Relaxed structures: Ra2CaWO6

Films of Ra2CaWO6 with (110) faces were cut to different thicknesses. Each has the bulk's composition, and bare surfaces. The in-plane lattice was held at the bulk's, and all atoms relaxed.

Ra2CaWO6 (Fm-3m), relaxed in PBEsol (VASP):
{"group": "Fm-3m", "cell": {"a": 8.458}, "sites": [["Ca", "4a", 0, 0, 0], ["O", "24e", 0, 0, 0.2713], ["Ra", "8c", 0.25, 0.25, 0.25], ["W", "4b", 0, 0, 0.5]]}

The (110) surface of Ra2CaWO6 (Fm-3m), 6.0 Å film, relaxed in r2SCAN (VASP):
20
Lattice="6.0248 0 0 0 8.5203 0 0 0 18.7258" pbc="T T F"
O 1.567 0 6.759
O 4.457 0 6.759
W 3.012 0 7.847
Ca 3.012 4.26 7.881
Ra 0 1.955 7.98
O 3.012 1.965 7.991
Ra 0 6.565 7.98
O 3.012 6.556 7.991
O 1.349 4.26 9.26
O 4.676 4.26 9.26
O 1.664 0 9.466
O 4.361 0 9.466
O 0 2.296 10.735
Ra 3.012 2.305 10.745
O 0 6.225 10.735
Ra 3.012 6.215 10.745
Ca 0 0 10.845
W 0 4.26 10.878
O 1.445 4.26 11.967
O 4.58 4.26 11.967

The (110) surface of Ra2CaWO6 (Fm-3m), 6.0 Å film, relaxed in PBEsol (VASP):
20
Lattice="5.9806 0 0 0 8.4578 0 0 0 18.7258" pbc="T T F"
O 1.539 0 6.777
O 4.441 0 6.777
W 2.99 0 7.862
Ca 2.99 4.229 7.874
Ra 0 1.93 8.006
O 2.99 1.959 8.003
Ra 0 6.528 8.006
O 2.99 6.498 8.003
O 1.342 4.229 9.248
O 4.639 4.229 9.248
O 1.649 0 9.478
O 4.332 0 9.478
O 0 2.269 10.723
Ra 2.99 2.299 10.72
O 0 6.188 10.723
Ra 2.99 6.159 10.72
Ca 0 0 10.852
W 0 4.229 10.863
O 1.451 4.229 11.949
O 4.53 4.229 11.949

The (110) surface of Ra2CaWO6 (Fm-3m), 9.0 Å film, relaxed in r2SCAN (VASP):
30
Lattice="6.0248 0 0 0 8.5203 0 0 0 21.716" pbc="T T F"
O 1.569 0 6.582
O 4.456 0 6.582
W 3.012 0 7.68
Ra 0 1.879 7.903
O 3.012 1.975 7.877
O 3.012 6.545 7.877
Ra 0 6.641 7.903
Ca 3.012 4.26 8.058
O 1.619 0 9.242
O 4.406 0 9.242
O 1.345 4.26 9.46
O 4.68 4.26 9.46
Ca 0 0 10.858
Ra 3.012 1.962 10.858
O 0 2.334 10.858
W 0 4.26 10.858
O 0 6.186 10.858
Ra 3.012 6.559 10.858
O 1.345 4.26 12.256
O 4.68 4.26 12.256
O 1.619 0 12.474
O 4.406 0 12.474
Ca 3.012 4.26 13.658
Ra 0 1.879 13.813
O 3.012 1.975 13.839
O 3.012 6.545 13.839
Ra 0 6.641 13.813
W 3.012 0 14.036
O 1.569 0 15.134
O 4.456 0 15.134

The (110) surface of Ra2CaWO6 (Fm-3m), 12.0 Å film, relaxed in r2SCAN (VASP):
40
Lattice="6.0248 0 0 0 8.5203 0 0 0 24.7062" pbc="T T F"
O 1.569 0 6.637
O 4.455 0 6.637
W 3.012 0 7.735
Ra 0 1.883 7.935
O 3.012 1.97 7.917
Ra 0 6.637 7.935
O 3.012 6.551 7.917
Ca 3.012 4.26 7.963
O 1.63 0 9.315
O 4.395 0 9.315
O 1.328 4.26 9.332
O 4.697 4.26 9.332
Ra 3.012 2.051 10.803
O 0 2.328 10.795
W 0 4.26 10.787
O 0 6.193 10.795
Ra 3.012 6.47 10.803
Ca 0 0 10.934
O 1.384 4.26 12.102
O 4.641 4.26 12.102
O 1.628 0 12.604
O 4.397 0 12.604
Ca 3.012 4.26 13.772
W 3.012 0 13.919
O 3.012 1.932 13.911
Ra 0 2.209 13.904
Ra 0 6.311 13.904
O 3.012 6.588 13.911
O 1.685 0 15.374
O 4.34 0 15.374
O 1.383 4.26 15.391
O 4.642 4.26 15.391
Ca 0 0 16.744
O 0 2.291 16.789
Ra 3.012 2.377 16.772
Ra 3.012 6.143 16.772
O 0 6.23 16.789
W 0 4.26 16.971
O 1.443 4.26 18.069
O 4.582 4.26 18.069
